Relaxed structures from a DFT study of the intrinsic stacking fault on (111) in a random fcc Au0.917Sn0.083 alloy

They can include metastable forms and reference structures, such as a clean host or a free molecule. Learned potentials proposed many of the starting structures, and made any amorphous part.

The alloy (Au66Sn6), relaxed in r2SCAN:
72
Lattice="8.8248 -5.095 0 0 10.19 0 -1.4708 0.8492 14.4576" pbc="T T T"
Sn 7.351 4.361 1.029
Au 7.351 -0.878 1.238
Au 1.497 -0.807 1.208
Au 4.394 -0.838 1.202
Au 2.987 1.724 1.229
Au 5.887 1.666 1.181
Au 1.485 4.257 1.215
Au 4.386 4.278 1.207
Au 0.001 6.778 1.19
Au 2.9 6.82 1.221
Au 5.81 6.827 1.246
Au 0.073 1.732 1.259
Au 7.367 -2.583 3.617
Au 2.955 0.009 3.616
Au 5.868 -0.04 3.623
Au 1.51 2.548 3.642
Sn 7.368 2.532 3.596
Au 4.425 2.568 3.595
Au 0.022 5.044 3.617
Au 2.943 5.105 3.62
Au 5.883 5.105 3.631
Au 1.473 7.643 3.604
Au 4.389 7.644 3.623
Au 0.031 0.003 3.652
Au 5.867 -1.762 5.993
Au 1.49 0.837 6.019
Au 4.398 0.866 6.002
Au 0.028 3.328 6.021
Au 2.962 3.389 6.01
Au 5.878 3.401 6.034
Au 1.492 5.923 6.015
Au 4.403 5.923 6.007
Au 7.36 5.924 6.033
Au 2.928 8.479 5.989
Au 0.017 8.485 6.052
Sn 7.382 0.713 6.17
Sn 4.389 -0.861 8.437
Au 0.028 1.652 8.411
Au 2.945 1.713 8.432
Au 5.857 1.763 8.449
Au 1.487 4.219 8.399
Au 4.395 4.267 8.417
Au 7.348 4.256 8.433
Au 2.924 6.777 8.401
Au 5.882 6.753 8.41
Au 1.465 9.338 8.424
Au 7.371 -0.94 8.496
Au 0.008 6.809 8.465
Au 7.358 -2.606 10.82
Au 4.415 -2.548 10.824
Au 5.86 0.049 10.833
Au 1.463 2.538 10.824
Au 4.376 2.588 10.838
Au 7.338 2.587 10.837
Au 2.929 5.1 10.798
Au 5.87 5.085 10.811
Au 1.491 7.673 10.843
Au 0.023 10.17 10.811
Au 2.932 0.024 10.861
Sn 0.006 5.119 10.859
Au 7.415 -4.242 13.17
Au 1.491 0.862 13.247
Au 4.404 0.884 13.24
Au 5.871 3.409 13.213
Au 4.337 5.941 13.169
Au 0.002 8.511 13.248
Sn 5.861 -1.676 13.289
Au 7.34 0.895 13.267
Au 0.028 3.383 13.273
Au 2.926 3.406 13.251
Au 1.444 5.964 13.269
Au 2.904 8.503 13.253

The alloy (Au66Sn6), relaxed in r2SCAN:
72
Lattice="8.8248 -5.095 0 0 10.19 0 0 -1.6983 14.4267" pbc="T T T"
Au 7.28 0.901 1.146
Au 1.535 5.96 1.143
Au 7.349 -4.211 1.242
Au 2.973 -1.686 1.215
Au 5.87 -1.662 1.22
Au 1.475 0.867 1.232
Au 4.368 0.871 1.197
Au 0.023 3.429 1.214
Au 2.941 3.408 1.199
Au 5.836 3.416 1.213
Au 4.44 5.964 1.219
Sn 0 8.511 1.197
Sn 8.811 0.095 3.496
Au 7.368 -2.55 3.624
Au 4.458 -2.532 3.631
Au 0.014 -0.028 3.648
Au 2.963 0.004 3.639
Au 5.852 0.048 3.594
Au 1.472 2.527 3.63
Au 4.376 2.57 3.622
Au 2.959 5.105 3.596
Au 5.874 5.113 3.635
Au 1.545 7.669 3.642
Au 7.292 2.596 3.654
Au 7.341 -4.312 6.028
Au 2.965 -1.712 6.038
Au 5.883 -1.673 6.002
Au 1.502 0.785 6.037
Au 7.353 0.849 6.028
Au 4.428 0.851 6.02
Au 2.955 3.386 6.026
Au 5.864 3.381 6.039
Au 1.472 5.93 6.011
Au 4.392 5.936 6.006
Au 0.011 8.461 6.035
Sn 0.016 3.292 6.11
Sn 5.868 -3.412 8.435
Au 1.492 -0.9 8.42
Au 4.41 -0.849 8.421
Au 7.334 -0.808 8.444
Au 2.977 1.672 8.412
Au 5.875 1.704 8.425
Au 4.411 4.223 8.42
Au 7.378 4.204 8.425
Au 1.484 4.25 8.44
Au 0 6.783 8.424
Au 2.919 6.775 8.419
Au 0.034 1.626 8.475
Au 4.376 -2.539 10.842
Au 7.325 -2.515 10.831
Au 0.013 -0.063 10.83
Au 2.933 -0.02 10.822
Au 5.839 0.018 10.822
Au 8.805 0.008 10.82
Au 4.437 2.548 10.83
Au 7.352 2.527 10.802
Sn 1.482 2.556 10.838
Au 2.972 5.107 10.822
Au 5.893 5.073 10.838
Au 1.469 7.616 10.816
Sn 7.333 -4.232 13.246
Au 2.923 -1.698 13.233
Au 5.836 -1.675 13.211
Au 8.82 -1.678 13.241
Au 1.501 0.832 13.245
Au 4.413 0.848 13.227
Au 7.338 0.856 13.176
Au 2.98 3.401 13.226
Au 5.884 3.376 13.242
Au 8.823 3.394 13.219
Au 4.384 5.947 13.233
Au 1.475 5.958 13.19

The alloy (Au66Sn6), relaxed in r2SCAN:
72
Lattice="8.8248 -5.095 0 0 10.19 0 1.4708 0.8492 14.4517" pbc="T T T"
Sn 8.81 3.509 1.021
Au 5.843 -1.669 1.212
Au 8.83 -1.672 1.224
Au 1.479 0.88 1.212
Au 4.391 0.853 1.177
Au 7.315 0.866 1.178
Au 2.957 3.4 1.212
Au 5.858 3.413 1.19
Au 1.481 5.941 1.198
Au 4.402 5.955 1.211
Au 7.318 5.991 1.204
Au 2.926 8.496 1.19
Au 8.817 -3.388 3.604
Au 4.36 -0.867 3.59
Au 7.303 -0.893 3.604
Sn 8.734 1.622 3.593
Au 2.913 1.673 3.598
Au 5.793 1.672 3.595
Au 1.512 4.215 3.611
Au 4.427 4.234 3.606
Au 7.335 4.253 3.602
Au 2.957 6.771 3.614
Au 5.881 6.788 3.6
Au 1.442 9.327 3.608
Au 5.89 -1.707 5.996
Au 8.855 -1.716 5.994
Au 1.483 0.823 6.016
Au 4.413 0.817 6.012
Au 7.336 0.858 6.019
Au 2.992 3.322 6.02
Au 5.896 3.384 6.02
Au 8.821 3.411 6.015
Au 4.502 5.931 6.018
Au 7.386 5.946 6.006
Au 2.964 8.495 6.024
Sn 1.623 5.891 6.158
Au 8.858 -3.431 8.409
Au 4.416 -0.861 8.427
Sn 7.349 -0.874 8.434
Au 2.973 1.657 8.421
Au 5.872 1.71 8.432
Au 8.813 1.765 8.412
Au 4.44 4.23 8.422
Au 7.352 4.261 8.42
Au 5.909 6.769 8.426
Au 1.49 9.342 8.424
Au 1.496 4.192 8.465
Au 2.987 6.816 8.497
Au 7.379 -2.557 10.848
Au 2.953 -0.026 10.817
Au 8.789 0.066 10.815
Au 1.491 2.52 10.808
Au 4.401 2.542 10.84
Au 7.303 2.573 10.819
Au 5.907 5.1 10.835
Au 8.821 5.087 10.795
Au 1.437 7.672 10.827
Au 5.853 0.017 10.85
Sn 2.955 5.119 10.863
Au 4.462 7.656 10.856
Au 1.471 0.892 13.152
Au 4.402 0.858 13.236
Au 7.318 0.883 13.232
Au 8.789 3.395 13.18
Au 7.333 5.933 13.235
Au 2.953 8.484 13.198
Au 5.86 -1.686 13.263
Sn 8.802 -1.66 13.258
Au 2.976 3.399 13.288
Au 5.883 3.406 13.251
Au 1.469 5.967 13.257
Au 4.431 5.95 13.28

The alloy (Au66Sn6), relaxed in r2SCAN:
72
Lattice="8.8248 -5.095 0 0 10.19 0 -1.4708 0.8492 14.4535" pbc="T T T"
Sn -0.008 8.605 1.005
Au 7.337 -4.201 1.225
Au 2.957 -1.687 1.182
Au 5.86 -1.672 1.218
Au 1.503 0.885 1.217
Au 4.414 0.854 1.198
Au 7.327 0.872 1.187
Au 0.026 3.416 1.224
Au 2.962 3.41 1.198
Au 5.859 3.406 1.192
Au 1.49 5.944 1.168
Au 4.411 5.96 1.212
Au 4.393 -0.855 3.598
Au 7.336 -0.865 3.592
Au 1.478 -0.833 3.586
Au 0.002 1.715 3.614
Au 2.954 1.707 3.577
Au 5.853 1.687 3.611
Au 1.505 4.236 3.604
Au 4.421 4.246 3.588
Au 7.338 4.267 3.592
Sn -0.009 6.784 3.599
Au 2.942 6.787 3.595
Au 5.875 6.795 3.598
Au 7.309 -2.6 6.004
Au -0.009 0.006 5.994
Au 2.931 -0.003 5.98
Au 5.861 -0.036 6
Au 1.505 2.493 5.992
Au 4.421 2.521 5.999
Au 7.348 2.566 6
Au 2.977 5.055 6.014
Au 5.87 5.068 5.995
Au 4.389 7.598 5.976
Au 1.481 7.657 6.022
Sn 0.015 4.966 6.171
Sn 4.38 -0.866 8.42
Au 1.43 -0.824 8.416
Au 0.003 1.7 8.401
Au 2.937 1.689 8.432
Au 5.898 1.733 8.404
Au 4.436 4.221 8.429
Au 7.353 4.257 8.413
Au 0.018 6.836 8.421
Au 2.961 6.757 8.425
Au 5.884 6.751 8.413
Au 7.328 -0.858 8.48
Au 1.542 4.212 8.481
Au 7.361 -2.571 10.794
Au 2.911 0 10.846
Au 5.851 0.043 10.849
Au 4.375 2.546 10.822
Au 7.336 2.565 10.822
Sn 0.028 5.138 10.832
Au 5.883 5.072 10.816
Au 1.513 7.658 10.822
Au -0.001 10.177 10.817
Au 1.456 2.523 10.858
Au 2.987 5.092 10.863
Au 4.433 7.626 10.857
Au 7.36 -4.185 13.153
Au 1.466 0.856 13.242
Au 4.377 0.865 13.24
Au 5.854 3.374 13.184
Au 0.02 8.492 13.189
Sn 5.876 -1.676 13.284
Au 7.353 0.866 13.261
Au 0.042 3.409 13.271
Au 2.946 3.389 13.257
Au 4.404 5.92 13.252
Au 1.499 5.955 13.265
Au 2.921 8.49 13.25

The alloy (Au66Sn6), relaxed in r2SCAN:
72
Lattice="8.8248 -5.095 0 0 10.19 0 0 -1.6983 14.4492" pbc="T T T"
Sn 0.004 8.613 1.019
Au 7.33 -4.191 1.229
Au 2.951 -1.684 1.194
Au 5.859 -1.666 1.215
Au 1.51 0.895 1.21
Au 4.416 0.868 1.204
Au 7.334 0.867 1.179
Au 0.015 3.42 1.216
Au 2.96 3.416 1.215
Au 5.866 3.421 1.186
Au 1.482 5.941 1.175
Au 4.41 5.96 1.213
Au 5.883 -3.385 3.604
Au 7.338 -0.864 3.6
Au 1.489 -0.834 3.6
Au 4.408 -0.841 3.6
Au 0.013 1.7 3.6
Au 2.956 1.699 3.598
Au 5.858 1.71 3.59
Sn 8.824 1.691 3.601
Au 1.503 4.229 3.613
Au 4.424 4.256 3.598
Au 7.341 4.264 3.597
Au 2.965 6.798 3.587
Au 4.41 -2.558 5.979
Au 7.348 -2.609 5.995
Au 0 -0.024 5.985
Au 2.959 -0.022 5.989
Au 5.873 0.006 5.989
Au 1.507 2.487 5.989
Au 4.418 2.54 5.986
Au 7.333 2.551 6.007
Au 2.967 5.089 5.996
Au 5.874 5.081 5.99
Au 1.484 7.633 6.012
Sn 0.022 4.975 6.172
Au 7.355 -4.29 8.393
Au 2.905 -1.729 8.404
Sn 5.836 -1.709 8.424
Au 1.496 0.78 8.358
Au 4.408 0.872 8.411
Au 2.974 3.384 8.39
Au 5.876 3.411 8.395
Au 8.809 3.37 8.396
Au 4.39 5.922 8.398
Au 7.325 0.865 8.456
Au 0.037 3.281 8.484
Au 1.471 5.917 8.469
Au 0.016 0.004 10.768
Au 2.927 -0.038 10.823
Au 8.796 0.007 10.823
Sn 1.533 2.545 10.84
Au 4.465 2.559 10.829
Au 7.362 2.559 10.814
Au 2.987 5.089 10.84
Au 5.902 5.102 10.81
Au 1.456 7.618 10.821
Au 4.359 -2.563 10.851
Au 7.29 -2.508 10.85
Au 5.827 0.02 10.857
Sn 7.323 -4.226 13.248
Au 2.934 -1.687 13.25
Au 7.336 0.844 13.198
Au 0.003 3.414 13.234
Au 5.875 3.385 13.239
Au 1.488 5.949 13.187
Au 0.006 8.57 13.16
Au 5.834 -1.668 13.254
Au 1.512 0.866 13.27
Au 4.409 0.861 13.257
Au 2.969 3.41 13.271
Au 4.39 5.95 13.263

The alloy (Au66Sn6), relaxed in r2SCAN:
72
Lattice="8.8248 -5.095 0 0 10.19 0 1.4708 0.8492 14.4675" pbc="T T T"
Sn 8.823 3.501 1.019
Au 5.83 -1.681 1.249
Au 8.837 -1.698 1.212
Au 7.331 0.838 1.167
Au 1.492 0.892 1.199
Au 4.407 0.857 1.19
Au 2.956 3.397 1.186
Au 5.862 3.398 1.181
Au 1.487 5.914 1.166
Au 4.403 5.947 1.188
Au 2.937 8.506 1.185
Au 7.321 5.955 1.278
Au 8.836 -3.406 3.611
Au 7.343 -0.876 3.595
Au 4.399 -0.841 3.609
Au 2.956 1.697 3.586
Au 5.865 1.695 3.576
Sn 8.828 1.681 3.578
Au 1.507 4.216 3.592
Au 4.425 4.248 3.579
Au 7.341 4.239 3.637
Au 2.962 6.789 3.57
Au 5.865 6.789 3.626
Au 1.486 9.36 3.597
Au 7.335 -2.606 5.993
Au 2.953 0.002 5.994
Au 5.876 0.005 5.99
Au 1.513 2.49 5.987
Au 4.439 2.538 5.966
Au 7.354 2.546 6.022
Au 2.985 5.085 5.977
Au 5.877 5.081 6.005
Au 8.832 5.09 6.012
Au 4.395 7.636 5.986
Au 1.492 7.662 5.985
Sn 8.851 -0.141 6.146
Au 2.986 3.384 8.347
Sn 5.855 -1.709 8.433
Au 1.492 0.834 8.4
Au 4.428 0.879 8.397
Au 7.355 0.897 8.443
Au 5.888 3.41 8.399
Au 8.827 3.419 8.406
Au 4.407 5.933 8.411
Au 7.351 5.909 8.411
Au 1.5 6.005 8.381
Au 2.93 8.526 8.396
Au 8.834 -1.779 8.475
Sn 1.565 4.307 10.715
Au 8.81 -3.414 10.833
Au 4.397 -0.802 10.832
Au 2.959 1.716 10.793
Au 5.886 1.71 10.83
Au 8.823 1.712 10.819
Au 4.478 4.246 10.815
Au 7.365 4.237 10.81
Au 5.877 6.784 10.848
Au 2.967 6.857 10.814
Au 1.461 9.354 10.8
Au 7.347 -0.845 10.869
Au 5.813 -1.697 13.25
Au 1.469 0.885 13.163
Au 4.391 0.87 13.248
Au 7.301 0.865 13.248
Au 2.958 3.414 13.239
Au 8.795 3.366 13.196
Au 1.459 5.92 13.229
Au 4.407 5.938 13.246
Au 7.327 5.906 13.248
Au 2.932 8.47 13.206
Au 5.872 3.395 13.25
Sn 8.729 -1.719 13.386
